Relaxed structures from a DFT study of Al substituting for Ni at the Σ5 (210)[001] symmetric tilt grain boundary in CsCl-type NiAl

They can include metastable forms and reference structures, such as a clean host or a free molecule. Learned potentials proposed many of the starting structures, and made any amorphous part.

A periodic cell (Al89Ni87), relaxed in r2SCAN with the first 24 atoms held:
176
Lattice="5.7275 6.4036 0 -5.7275 6.4036 0 0 0 28.8485" pbc="T T T"
Al -2.148 4.396 0.746
Al 0.716 4.396 0.746
Al 3.58 4.396 0.746
Al 0.716 10.8 0.746
Ni -3.58 6.177 1.605
Ni -0.716 6.177 1.605
Ni 2.148 6.177 1.605
Ni 5.012 6.177 1.605
Al 0.716 1.721 1.888
Al -2.148 8.125 1.888
Al 0.716 8.125 1.888
Al 3.58 8.125 1.888
Ni -2.148 4.043 27.233
Ni 0.716 4.044 27.233
Ni 3.58 4.043 27.233
Ni 0.716 10.447 27.233
Al -0.716 2.226 28.099
Al -3.58 8.63 28.099
Al -0.716 8.63 28.099
Al 2.148 8.63 28.099
Ni -5.012 6.721 28.502
Ni -2.148 6.721 28.502
Ni 0.716 6.721 28.502
Ni 3.58 6.721 28.502
Ni -0.715 3.611 2.632
Ni 2.147 3.612 2.633
Ni -0.716 10.017 2.633
Ni 2.149 10.016 2.633
Al -2.146 5.533 3.383
Al 0.714 5.533 3.383
Al 3.579 5.533 3.383
Al 0.717 11.937 3.382
Ni -0.717 1.105 3.918
Ni -3.579 7.51 3.918
Ni -0.717 7.514 3.923
Ni 2.146 7.51 3.918
Al -2.148 2.979 4.566
Al 0.715 2.979 4.566
Al -2.149 9.387 4.564
Al 0.716 9.387 4.564
Ni -3.577 4.874 5.254
Ni -0.717 4.87 5.256
Ni 2.143 4.875 5.254
Ni -0.717 11.283 5.255
Al -5.011 6.813 5.86
Al -2.147 6.81 5.86
Al 0.713 6.81 5.86
Al 3.576 6.813 5.86
Ni -0.717 2.312 6.464
Ni -3.579 8.717 6.463
Ni -0.717 8.719 6.462
Ni 2.144 8.717 6.463
Al -2.152 4.236 7.16
Al 0.716 4.237 7.16
Al 3.574 4.244 7.152
Al 0.718 10.647 7.152
Ni -3.576 6.171 7.794
Ni -0.718 6.159 7.796
Ni 2.14 6.171 7.794
Ni 5.009 6.174 7.791
Al 0.72 1.696 8.4
Al -2.139 8.094 8.399
Al 0.702 8.094 8.398
Al 3.57 8.1 8.4
Ni -0.719 10.013 9.042
Ni -0.719 3.619 9.072
Ni 2.158 3.623 9.082
Ni 2.131 10.027 9.082
Al -2.151 5.522 9.727
Al 0.712 5.522 9.726
Al 3.584 5.518 9.714
Al 0.705 11.922 9.715
Ni -0.72 1.059 10.297
Ni -3.544 7.469 10.302
Ni 2.105 7.47 10.302
Ni -0.72 7.443 10.358
Al -2.141 2.971 10.959
Al 0.701 2.971 10.959
Al -2.137 9.376 10.966
Al 0.696 9.377 10.966
Ni -3.585 4.835 11.675
Ni 2.146 4.835 11.675
Ni -0.72 4.861 11.681
Ni -0.722 11.278 11.781
Al -4.959 6.812 12.126
Al 3.518 6.813 12.125
Al -2.163 6.786 12.299
Al 0.722 6.786 12.299
Ni -0.721 2.25 12.847
Ni -3.617 8.692 12.796
Ni -0.721 8.69 12.814
Ni 2.174 8.693 12.796
Al 3.526 4.039 13.662
Al -2.151 4.171 13.661
Al 0.711 4.171 13.661
Al 0.76 10.444 13.661
Ni -3.697 6.059 14.049
Ni 2.256 6.06 14.049
Ni -0.72 6.078 14.086
Al 5.006 6.257 14.155
Al -3.621 8.384 15.173
Al -0.72 8.381 15.192
Al 2.181 8.384 15.173
Al -0.719 2.197 15.28
Ni -2.21 6.615 16.012
Ni 0.772 6.615 16.012
Ni -5.084 6.623 16.06
Ni 3.644 6.624 16.061
Al -3.608 4.674 16.312
Al -0.719 4.727 16.348
Al 2.168 4.673 16.312
Al -0.719 11.023 16.439
Ni -2.175 2.807 17.109
Ni 0.734 2.806 17.11
Ni -2.17 9.155 17.075
Ni 0.729 9.155 17.075
Al -0.72 7.24 17.792
Al -3.589 7.257 17.832
Al 2.15 7.258 17.832
Al -0.719 0.883 17.867
Ni -2.165 5.286 18.358
Ni 0.728 5.286 18.358
Ni 3.575 5.291 18.374
Ni 0.714 11.694 18.374
Al -0.719 3.421 19.028
Al 2.158 3.408 19.03
Al -0.719 9.798 19.018
Al 2.132 9.812 19.03
Ni 0.721 1.521 19.713
Ni -2.14 7.902 19.696
Ni 0.703 7.902 19.696
Ni 3.569 7.924 19.713
Al -3.582 5.972 20.315
Al -0.718 5.965 20.302
Al 2.145 5.972 20.315
Al 5.01 5.976 20.317
Ni -2.154 4.064 20.93
Ni 0.719 4.064 20.93
Ni 3.585 4.068 20.927
Ni 0.707 10.472 20.927
Al -0.718 2.134 21.613
Al -3.573 8.534 21.61
Al -0.718 8.533 21.608
Al 2.138 8.534 21.61
Ni -5.012 6.6 22.247
Ni -2.146 6.592 22.244
Ni 0.711 6.592 22.244
Ni 3.577 6.6 22.247
Al -3.583 4.676 22.869
Al -0.717 4.673 22.869
Al 2.149 4.676 22.869
Al -0.717 11.082 22.871
Ni -2.152 2.738 23.525
Ni 0.719 2.738 23.525
Ni -2.146 9.142 23.526
Ni 0.712 9.142 23.526
Al -0.716 0.837 24.171
Al -3.578 7.238 24.17
Al -0.717 7.237 24.17
Al 2.145 7.238 24.17
Ni -2.148 5.324 24.802
Ni 0.715 5.324 24.802
Ni 3.579 5.327 24.803
Ni 0.716 11.73 24.803
Al -0.716 3.394 25.399
Al 2.148 3.395 25.4
Al -0.716 9.799 25.401
Al 2.147 9.799 25.4
Ni 0.716 1.507 26.109
Ni -2.147 7.911 26.11
Ni 0.715 7.911 26.11
Ni 3.579 7.91 26.109
Al -3.579 5.967 26.732
Al -0.716 5.967 26.732
Al 2.147 5.968 26.732
Al 5.012 5.968 26.732

A periodic cell (Al89Ni87), relaxed in r2SCAN with the first 24 atoms held:
176
Lattice="5.7275 6.4036 0 -5.7275 6.4036 0 0 0 28.8485" pbc="T T T"
Al -2.148 4.396 0.746
Al 0.716 4.396 0.746
Al 3.58 4.396 0.746
Al 0.716 10.8 0.746
Ni -3.58 6.177 1.605
Ni -0.716 6.177 1.605
Ni 2.148 6.177 1.605
Ni 5.012 6.177 1.605
Al 0.716 1.721 1.888
Al -2.148 8.125 1.888
Al 0.716 8.125 1.888
Al 3.58 8.125 1.888
Ni -2.148 4.043 27.233
Ni 0.716 4.044 27.233
Ni 3.58 4.043 27.233
Ni 0.716 10.447 27.233
Al -0.716 2.226 28.099
Al -3.58 8.63 28.099
Al -0.716 8.63 28.099
Al 2.148 8.63 28.099
Ni -5.012 6.721 28.502
Ni -2.148 6.721 28.502
Ni 0.716 6.721 28.502
Ni 3.58 6.721 28.502
Ni -0.715 3.614 2.636
Ni 2.148 3.614 2.636
Ni -0.716 10.018 2.636
Ni 2.148 10.018 2.636
Al -2.148 5.539 3.386
Al 0.716 5.539 3.386
Al 3.58 5.539 3.386
Al 0.716 11.943 3.386
Ni -0.717 1.115 3.92
Ni -3.58 7.518 3.92
Ni -0.717 7.519 3.92
Ni 2.147 7.519 3.92
Al -2.148 2.991 4.574
Al 0.716 2.991 4.574
Al -2.148 9.394 4.575
Al 0.715 9.395 4.574
Ni -3.58 4.889 5.259
Ni -0.717 4.889 5.259
Ni 2.147 4.888 5.26
Ni -0.716 11.291 5.26
Al -5.012 6.83 5.867
Al -2.149 6.831 5.867
Al 0.714 6.83 5.867
Al 3.578 6.829 5.866
Ni -0.718 2.33 6.479
Ni -3.582 8.735 6.481
Ni -0.716 8.735 6.481
Ni 2.147 8.734 6.479
Al -2.15 4.265 7.164
Al 0.713 4.264 7.165
Al 3.578 4.264 7.165
Al 0.715 10.668 7.165
Ni -3.582 6.203 7.803
Ni -0.718 6.203 7.803
Ni 2.146 6.201 7.801
Ni 5.009 6.201 7.801
Al 0.711 1.718 8.425
Al -2.15 8.124 8.424
Al 0.716 8.122 8.424
Al 3.577 8.122 8.423
Ni -0.722 3.655 9.08
Ni 2.141 3.655 9.081
Ni -0.715 10.059 9.081
Ni 2.148 10.058 9.08
Al -2.151 5.561 9.729
Al 0.712 5.56 9.728
Al 3.577 5.558 9.727
Al 0.714 11.964 9.727
Ni -0.727 1.07 10.361
Ni -3.586 7.475 10.359
Ni -0.716 7.474 10.359
Ni 2.151 7.473 10.362
Al -2.152 3 10.964
Al 0.704 3 10.956
Al -2.151 9.404 10.953
Al 0.72 9.403 10.956
Ni -3.58 4.893 11.677
Ni -0.724 4.893 11.678
Ni 2.144 4.889 11.668
Ni -0.719 11.293 11.667
Al -5.026 6.832 12.286
Al -2.152 6.834 12.294
Al 0.722 6.832 12.286
Al 3.576 6.821 12.312
Ni -0.727 2.345 12.804
Ni 2.149 8.749 12.804
Ni -3.589 8.751 12.777
Ni -0.715 8.751 12.777
Al 0.706 4.166 13.633
Al 0.718 10.57 13.633
Al -2.152 4.156 13.679
Al 3.576 4.165 13.655
Ni -3.591 6.081 14.075
Ni -0.713 6.08 14.075
Ni 2.129 6.057 14.082
Ni 5.024 6.058 14.082
Al -3.703 8.511 15.12
Al -0.601 8.51 15.119
Al -0.741 1.946 15.168
Al 2.164 8.35 15.168
Al -2.153 6.574 15.866
Ni -4.968 6.602 16.047
Ni 0.665 6.603 16.046
Ni 3.576 6.588 16.038
Al -3.686 4.539 16.316
Al -0.618 4.54 16.317
Al 2.159 4.659 16.339
Al -0.735 11.062 16.338
Ni -2.152 9.058 17
Ni -2.153 2.746 17.056
Ni 0.734 2.717 17.095
Ni 0.688 9.12 17.094
Al -0.722 0.827 17.822
Al 2.147 7.23 17.821
Al -3.633 7.246 17.897
Al -0.67 7.245 17.897
Ni -2.152 5.291 18.186
Ni 0.722 5.246 18.35
Ni 0.703 11.65 18.35
Ni 3.577 5.266 18.361
Al -0.735 3.399 19.005
Al 2.156 3.384 19.009
Al -0.73 9.787 19.009
Al 2.16 9.802 19.005
Ni 0.685 1.511 19.727
Ni -2.151 7.896 19.709
Ni 0.741 7.914 19.727
Ni 3.577 7.904 19.704
Al -3.575 5.942 20.294
Al -0.726 5.942 20.294
Al 2.144 5.949 20.304
Al 5.011 5.949 20.304
Ni -2.15 4.037 20.939
Ni 0.702 4.047 20.914
Ni 3.578 4.045 20.916
Ni 0.726 10.45 20.914
Al -0.724 2.114 21.62
Al -3.583 8.519 21.607
Al -0.717 8.518 21.608
Al 2.152 8.518 21.62
Ni -5.012 6.577 22.238
Ni -2.15 6.572 22.232
Ni 0.713 6.578 22.238
Ni 3.578 6.57 22.242
Al -3.583 4.661 22.867
Al -0.716 4.661 22.867
Al 2.144 4.658 22.861
Al -0.715 11.061 22.861
Ni -2.149 2.723 23.537
Ni 0.717 2.725 23.527
Ni -2.149 9.13 23.522
Ni 0.713 9.129 23.527
Al -0.715 0.821 24.167
Al -3.579 7.226 24.165
Al -0.719 7.226 24.165
Al 2.145 7.225 24.167
Ni -2.149 5.316 24.799
Ni 0.716 5.316 24.799
Ni 3.579 5.315 24.798
Ni 0.714 11.719 24.799
Al -0.714 3.389 25.402
Al 2.148 3.388 25.399
Al -0.718 9.791 25.399
Al 2.145 9.792 25.402
Ni 0.718 1.501 26.107
Ni -2.148 7.905 26.108
Ni 0.714 7.905 26.107
Ni 3.579 7.907 26.103
Al -3.58 5.964 26.73
Al -0.716 5.965 26.73
Al 2.148 5.965 26.73
Al 5.011 5.965 26.73

A periodic cell (Al89Ni87), relaxed in r2SCAN with the first 24 atoms held:
176
Lattice="5.7275 6.4036 0 -5.7275 6.4036 0 0 0 28.8485" pbc="T T T"
Al -2.148 4.396 0.746
Al 0.716 4.396 0.746
Al 3.58 4.396 0.746
Al 0.716 10.8 0.746
Ni -3.58 6.177 1.605
Ni -0.716 6.177 1.605
Ni 2.148 6.177 1.605
Ni 5.012 6.177 1.605
Al 0.716 1.721 1.888
Al -2.148 8.125 1.888
Al 0.716 8.125 1.888
Al 3.58 8.125 1.888
Ni -2.148 4.043 27.233
Ni 0.716 4.044 27.233
Ni 3.58 4.043 27.233
Ni 0.716 10.447 27.233
Al -0.716 2.226 28.099
Al -3.58 8.63 28.099
Al -0.716 8.63 28.099
Al 2.148 8.63 28.099
Ni -5.012 6.721 28.502
Ni -2.148 6.721 28.502
Ni 0.716 6.721 28.502
Ni 3.58 6.721 28.502
Ni -0.716 3.612 2.634
Ni 2.145 3.613 2.637
Ni -0.716 10.017 2.638
Ni 2.151 10.017 2.637
Al -2.145 5.536 3.383
Al 0.713 5.536 3.383
Al 3.577 5.534 3.381
Al 0.718 11.938 3.381
Ni -0.717 1.105 3.915
Ni -3.58 7.513 3.921
Ni -0.717 7.523 3.932
Ni 2.147 7.513 3.922
Al -2.144 2.98 4.572
Al 0.71 2.98 4.572
Al -2.155 9.389 4.57
Al 0.721 9.389 4.57
Ni -0.717 11.284 5.246
Ni -3.571 4.879 5.252
Ni -0.717 4.875 5.258
Ni 2.136 4.878 5.251
Al -5.013 6.817 5.858
Al -2.146 6.816 5.864
Al 0.711 6.816 5.864
Al 3.578 6.816 5.858
Ni -0.718 2.306 6.483
Ni -3.591 8.717 6.479
Ni -0.718 8.725 6.471
Ni 2.156 8.716 6.478
Al 3.568 4.248 7.139
Al 0.723 10.652 7.139
Al -2.14 4.244 7.163
Al 0.704 4.244 7.163
Ni -3.578 6.181 7.781
Ni -0.719 6.17 7.807
Ni 2.14 6.181 7.781
Ni 5.009 6.179 7.781
Al 0.702 1.7 8.437
Al -2.158 8.086 8.412
Al 0.72 8.086 8.412
Al 3.588 8.104 8.437
Ni -0.72 10.013 8.999
Ni -0.719 3.648 9.108
Ni 2.142 3.631 9.052
Ni 2.147 10.035 9.052
Al -2.172 5.541 9.743
Al 0.734 5.541 9.743
Al 3.569 5.55 9.683
Al 0.72 11.954 9.683
Ni -0.72 1.055 10.421
Ni -3.609 7.446 10.379
Ni -0.72 7.433 10.355
Ni 2.17 7.447 10.379
Al -2.169 9.341 10.888
Al 0.729 9.341 10.888
Al -2.178 3.02 10.979
Al 0.739 3.02 10.979
Ni -3.695 4.908 11.713
Ni -0.719 4.9 11.672
Ni 2.255 4.909 11.713
Al -0.72 11.302 11.867
Al -2.136 6.844 12.31
Al 0.695 6.845 12.31
Al -4.941 6.982 12.403
Al 3.502 6.982 12.404
Ni -0.72 2.411 12.803
Ni -3.484 8.833 12.823
Ni 2.043 8.833 12.822
Ni -0.721 8.875 12.79
Al -2.151 4.171 13.664
Al 0.712 4.171 13.664
Al 3.519 4.144 13.958
Al 0.769 10.546 13.959
Ni -3.533 6.075 14.106
Ni -0.719 6.062 14.086
Ni 2.093 6.076 14.106
Ni 5.009 6.06 14.051
Al -0.72 1.981 15.17
Al -3.603 8.37 15.183
Al -0.719 8.362 15.156
Al 2.164 8.37 15.183
Ni -5.022 6.581 16.029
Ni 3.584 6.58 16.028
Ni -2.134 6.605 16.054
Ni 0.697 6.605 16.054
Al -0.719 4.649 16.329
Al -3.55 4.665 16.377
Al 2.112 4.665 16.377
Al -0.719 11.068 16.398
Ni -2.159 9.174 17.049
Ni 0.719 9.174 17.049
Ni -2.14 2.751 17.077
Ni 0.7 2.751 17.078
Al -0.719 0.83 17.821
Al -3.583 7.244 17.82
Al 2.145 7.244 17.82
Al -0.719 7.259 17.833
Ni -2.137 5.275 18.377
Ni 0.7 5.275 18.377
Ni 3.566 5.272 18.378
Ni 0.725 11.676 18.378
Al -0.719 3.385 19.017
Al 2.142 3.388 19.011
Al -0.718 9.794 19.009
Al 2.148 9.791 19.011
Ni 0.715 1.489 19.695
Ni -2.151 7.9 19.705
Ni 0.714 7.9 19.705
Ni 3.575 7.893 19.695
Al -3.578 5.958 20.314
Al -0.718 5.96 20.319
Al 2.142 5.958 20.314
Al 5.01 5.956 20.311
Ni -2.149 4.049 20.921
Ni 0.714 4.049 20.921
Ni 3.577 4.049 20.918
Ni 0.716 10.453 20.918
Al -0.718 2.118 21.604
Al -3.583 8.523 21.606
Al -0.717 8.525 21.608
Al 2.148 8.523 21.607
Ni -5.013 6.586 22.244
Ni -2.149 6.587 22.249
Ni 0.715 6.587 22.249
Ni 3.578 6.586 22.244
Al -3.581 4.666 22.864
Al -0.717 4.666 22.866
Al 2.147 4.666 22.864
Al -0.717 11.069 22.863
Ni -2.148 2.732 23.521
Ni 0.715 2.732 23.521
Ni -2.149 9.136 23.522
Ni 0.716 9.136 23.522
Al -0.716 0.829 24.168
Al -3.582 7.233 24.169
Al -0.716 7.234 24.17
Al 2.149 7.233 24.169
Ni -2.149 5.321 24.8
Ni 0.716 5.321 24.8
Ni 3.58 5.319 24.799
Ni 0.715 11.723 24.799
Al -0.716 3.392 25.398
Al 2.147 3.391 25.398
Al -0.716 9.794 25.398
Al 2.148 9.795 25.398
Ni 0.715 1.504 26.109
Ni -2.148 7.908 26.109
Ni 0.716 7.908 26.11
Ni 3.58 7.908 26.109
Al -3.58 5.966 26.73
Al -0.716 5.966 26.731
Al 2.148 5.966 26.73
Al 5.012 5.966 26.73

A periodic cell (Al89Ni87), relaxed in r2SCAN with the first 24 atoms held:
176
Lattice="5.7275 6.4036 0 -5.7275 6.4036 0 0 0 28.8485" pbc="T T T"
Al -2.148 4.396 0.746
Al 0.716 4.396 0.746
Al 3.58 4.396 0.746
Al 0.716 10.8 0.746
Ni -3.58 6.177 1.605
Ni -0.716 6.177 1.605
Ni 2.148 6.177 1.605
Ni 5.012 6.177 1.605
Al 0.716 1.721 1.888
Al -2.148 8.125 1.888
Al 0.716 8.125 1.888
Al 3.58 8.125 1.888
Ni -2.148 4.043 27.233
Ni 0.716 4.044 27.233
Ni 3.58 4.043 27.233
Ni 0.716 10.447 27.233
Al -0.716 2.226 28.099
Al -3.58 8.63 28.099
Al -0.716 8.63 28.099
Al 2.148 8.63 28.099
Ni -5.012 6.721 28.502
Ni -2.148 6.721 28.502
Ni 0.716 6.721 28.502
Ni 3.58 6.721 28.502
Ni -0.716 3.616 2.634
Ni 2.147 3.616 2.635
Ni -0.715 10.019 2.635
Ni 2.149 10.02 2.633
Al -2.148 5.543 3.382
Al 0.716 5.542 3.384
Al 3.58 5.541 3.384
Al 0.716 11.945 3.384
Ni -0.718 1.118 3.918
Ni -3.582 7.524 3.918
Ni -0.715 7.524 3.918
Ni 2.149 7.522 3.918
Al -2.148 2.996 4.571
Al 0.712 2.996 4.571
Al -2.148 9.4 4.571
Al 0.719 9.4 4.571
Ni -3.578 4.897 5.254
Ni -0.719 4.897 5.254
Ni 2.145 4.892 5.255
Ni -0.714 11.296 5.255
Al -5.013 6.837 5.862
Al -2.149 6.841 5.86
Al 0.715 6.837 5.862
Al 3.578 6.833 5.864
Ni -0.722 2.336 6.477
Ni -3.586 8.746 6.474
Ni -0.713 8.746 6.474
Ni 2.151 8.739 6.477
Al -2.15 4.275 7.159
Al 0.705 4.275 7.157
Al 3.578 4.276 7.155
Al 0.724 10.678 7.157
Ni -3.579 6.22 7.795
Ni -0.721 6.22 7.795
Ni 2.141 6.207 7.797
Ni 5.014 6.207 7.797
Al 0.708 1.73 8.418
Al -2.15 8.142 8.409
Al 0.719 8.133 8.418
Al 3.577 8.124 8.428
Ni -0.733 3.662 9.077
Ni 2.131 3.676 9.059
Ni -0.705 10.079 9.059
Ni 2.159 10.066 9.077
Al -2.151 5.573 9.722
Al 0.699 5.572 9.722
Al 3.577 5.576 9.717
Al 0.727 11.976 9.723
Ni -3.575 7.499 10.342
Ni -0.727 7.499 10.343
Ni -0.708 1.068 10.371
Ni 2.134 7.471 10.371
Al 0.7 3.018 10.938
Al -2.152 9.446 10.911
Al 0.724 9.421 10.938
Al -2.151 2.989 10.97
Ni -3.562 4.89 11.67
Ni -0.741 4.89 11.67
Ni 2.135 4.92 11.657
Ni -0.709 11.323 11.657
Al -4.974 6.842 12.294
Al 0.67 6.842 12.294
Al 3.576 6.842 12.3
Al -2.152 6.852 12.287
Ni -3.564 8.807 12.722
Ni -0.74 8.807 12.723
Ni -0.691 2.339 12.808
Ni 2.114 8.742 12.808
Al 0.712 4.184 13.627
Al 0.713 10.588 13.627
Al -2.151 4.121 13.659
Al 3.576 4.206 13.669
Ni -3.539 6.037 14.085
Ni -0.763 6.038 14.085
Ni 2.112 6.113 14.056
Ni 5.042 6.113 14.057
Al -3.663 8.373 15.014
Al -0.637 8.372 15.014
Al -0.732 2.013 15.187
Al 2.158 8.417 15.187
Ni 3.576 6.623 16.011
Ni -4.979 6.656 16.025
Ni 0.679 6.654 16.025
Ni -2.151 6.747 16.066
Al 2.072 4.742 16.224
Al -0.644 11.148 16.223
Al -3.562 4.684 16.319
Al -0.74 4.684 16.319
Al -2.149 9.144 17.031
Ni -2.152 2.776 17.075
Ni 0.788 2.773 17.051
Ni 0.634 9.177 17.051
Al -0.731 0.83 17.813
Al 2.157 7.234 17.813
Al -0.653 7.149 17.885
Al -3.647 7.15 17.885
Ni 0.753 5.226 18.338
Ni 3.578 5.158 18.276
Ni 0.674 11.631 18.338
Ni -2.151 5.248 18.354
Al -0.711 3.379 19.007
Al 2.138 9.783 19.007
Al 2.097 3.37 19.115
Al -0.669 9.774 19.116
Ni 0.683 1.463 19.725
Ni -2.15 7.876 19.69
Ni 0.744 7.866 19.725
Ni 3.578 7.901 19.698
Al -3.585 5.927 20.321
Al -0.715 5.927 20.321
Al 2.161 5.926 20.296
Al 4.995 5.926 20.296
Ni -2.149 4.026 20.927
Ni 0.691 4.031 20.965
Ni 3.578 4.024 20.955
Ni 0.738 10.435 20.966
Al -0.727 2.094 21.621
Al -3.584 8.49 21.621
Al -0.715 8.49 21.621
Al 2.156 8.497 21.621
Ni -5.018 6.556 22.249
Ni 0.719 6.556 22.249
Ni 3.578 6.55 22.24
Ni -2.149 6.56 22.259
Al -3.574 4.646 22.883
Al -0.724 4.646 22.883
Al 2.145 4.644 22.879
Al -0.716 11.047 22.879
Ni -2.148 2.706 23.539
Ni 0.71 2.71 23.534
Ni -2.149 9.112 23.534
Ni 0.72 9.114 23.534
Al -0.719 0.809 24.172
Al -3.584 7.217 24.174
Al -0.713 7.217 24.174
Al 2.15 7.213 24.172
Ni -2.149 5.314 24.805
Ni 0.716 5.309 24.807
Ni 3.579 5.306 24.809
Ni 0.714 11.713 24.807
Al -0.717 3.382 25.406
Al 2.147 3.381 25.404
Al -0.716 9.785 25.404
Al 2.148 9.786 25.405
Ni 0.714 1.498 26.108
Ni -2.148 7.902 26.107
Ni 0.717 7.902 26.108
Ni 3.579 7.901 26.111
Al -3.58 5.962 26.735
Al -0.716 5.963 26.735
Al 2.148 5.962 26.735
Al 5.011 5.962 26.735

A periodic cell (Al89Ni87), relaxed in r2SCAN with the first 24 atoms held:
176
Lattice="5.7275 6.4036 0 -5.7275 6.4036 0 0 0 28.8485" pbc="T T T"
Al -2.148 4.396 0.746
Al 0.716 4.396 0.746
Al 3.58 4.396 0.746
Al 0.716 10.8 0.746
Ni -3.58 6.177 1.605
Ni -0.716 6.177 1.605
Ni 2.148 6.177 1.605
Ni 5.012 6.177 1.605
Al 0.716 1.721 1.888
Al -2.148 8.125 1.888
Al 0.716 8.125 1.888
Al 3.58 8.125 1.888
Ni -2.148 4.043 27.233
Ni 0.716 4.044 27.233
Ni 3.58 4.043 27.233
Ni 0.716 10.447 27.233
Al -0.716 2.226 28.099
Al -3.58 8.63 28.099
Al -0.716 8.63 28.099
Al 2.148 8.63 28.099
Ni -5.012 6.721 28.502
Ni -2.148 6.721 28.502
Ni 0.716 6.721 28.502
Ni 3.58 6.721 28.502
Ni -0.716 3.612 2.635
Ni 2.147 3.61 2.632
Ni -0.716 10.013 2.632
Ni 2.149 10.014 2.632
Al -2.149 5.529 3.379
Al 0.716 5.529 3.379
Al 3.579 5.528 3.378
Al 0.716 11.931 3.378
Ni -0.717 1.101 3.917
Ni -3.583 7.506 3.919
Ni -0.717 7.506 3.921
Ni 2.149 7.506 3.919
Al -2.147 2.974 4.564
Al 0.713 2.974 4.564
Al -2.15 9.377 4.563
Al 0.716 9.377 4.563
Ni -3.582 4.866 5.247
Ni -0.717 4.871 5.25
Ni 2.147 4.866 5.247
Ni -0.717 11.268 5.241
Al -5.016 6.799 5.857
Al -2.154 6.803 5.854
Al 0.719 6.803 5.854
Al 3.58 6.8 5.857
Ni -0.718 2.295 6.465
Ni -3.586 8.703 6.464
Ni -0.718 8.701 6.463
Ni 2.15 8.703 6.463
Al -2.145 4.226 7.142
Al 0.708 4.226 7.143
Al 3.577 4.228 7.14
Al 0.714 10.632 7.14
Ni -0.719 6.149 7.767
Ni -3.588 6.154 7.787
Ni 2.15 6.154 7.787
Ni 5.008 6.151 7.791
Al 0.706 1.674 8.405
Al -2.15 8.067 8.4
Al 0.712 8.066 8.4
Al 3.583 8.077 8.405
Ni 2.131 3.61 9.03
Ni -0.719 10.007 9.026
Ni 2.158 10.013 9.029
Ni -0.72 3.604 9.072
Al -2.158 5.506 9.702
Al 0.718 5.506 9.702
Al 3.594 5.513 9.727
Al 0.695 11.917 9.726
Ni -3.607 7.432 10.327
Ni 2.167 7.431 10.328
Ni -0.719 1.053 10.356
Ni -0.721 7.43 10.37
Al -2.176 9.365 10.867
Al 0.736 9.365 10.866
Al -2.167 2.962 10.964
Al 0.726 2.962 10.963
Ni -3.648 4.813 11.68
Ni -0.721 4.828 11.653
Ni 2.207 4.813 11.677
Ni -0.719 11.185 11.742
Al -2.231 6.675 12.19
Al 0.79 6.674 12.19
Al -5.02 6.812 12.296
Al 3.579 6.812 12.295
Ni -0.721 2.34 12.806
Ni -3.504 8.732 12.801
Ni 2.06 8.731 12.801
Al -0.72 8.637 12.902
Al -2.141 4.174 13.663
Al 0.701 4.175 13.662
Al 3.519 4.256 13.765
Al 0.768 10.66 13.768
Ni -0.72 6.2 14.027
Ni -3.527 6.132 14.085
Ni 2.088 6.132 14.084
Ni 5.007 6.115 14.086
Al -0.72 2.012 15.174
Al -3.569 8.426 15.184
Al 2.129 8.427 15.185
Al -0.719 8.459 15.398
Ni -5.003 6.627 16.031
Ni 3.563 6.627 16.031
Ni -2.135 6.635 16.064
Ni 0.698 6.635 16.063
Al -3.56 4.696 16.341
Al -0.719 4.686 16.313
Al 2.122 4.695 16.34
Al -0.719 11.103 16.362
Ni -2.14 2.788 17.073
Ni 0.699 2.788 17.072
Ni -2.2 9.22 17.134
Ni 0.76 9.22 17.134
Al -0.719 0.855 17.817
Al -3.587 7.268 17.831
Al 2.149 7.269 17.832
Al -0.719 7.278 17.866
Ni -2.136 5.296 18.369
Ni 0.699 5.295 18.369
Ni 3.564 5.29 18.369
Ni 0.726 11.694 18.37
Al -0.719 3.409 19.02
Al 2.122 3.418 19.039
Al -0.719 9.825 19.035
Al 2.168 9.822 19.039
Ni 0.704 1.504 19.703
Ni -2.162 7.93 19.713
Ni 0.725 7.931 19.713
Ni 3.585 7.907 19.703
Al -3.578 5.977 20.315
Al -0.718 5.984 20.32
Al 2.141 5.977 20.315
Al 5.009 5.969 20.311
Ni -2.139 4.074 20.934
Ni 0.704 4.074 20.934
Ni 3.571 4.071 20.934
Ni 0.721 10.475 20.934
Al -0.718 2.133 21.612
Al -3.59 8.54 21.614
Al -0.718 8.543 21.613
Al 2.154 8.54 21.614
Ni -5.014 6.596 22.247
Ni -2.15 6.606 22.248
Ni 0.715 6.606 22.248
Ni 3.579 6.596 22.247
Al -3.578 4.681 22.872
Al -0.717 4.684 22.875
Al 2.143 4.681 22.872
Al -0.717 11.082 22.871
Ni -2.146 2.742 23.528
Ni 0.713 2.742 23.529
Ni -2.151 9.146 23.526
Ni 0.717 9.146 23.526
Al -0.717 0.837 24.171
Al -3.582 7.242 24.172
Al -0.717 7.244 24.172
Al 2.149 7.242 24.172
Ni -2.148 5.33 24.806
Ni 0.715 5.33 24.806
Ni 3.579 5.327 24.804
Ni 0.715 11.73 24.804
Al -0.716 3.398 25.402
Al 2.147 3.397 25.401
Al -0.716 9.8 25.4
Al 2.148 9.801 25.401
Ni 0.715 1.509 26.11
Ni -2.149 7.911 26.11
Ni 0.717 7.912 26.11
Ni 3.58 7.912 26.11
Al -3.581 5.968 26.733
Al -0.716 5.969 26.734
Al 2.148 5.969 26.733
Al 5.012 5.968 26.733
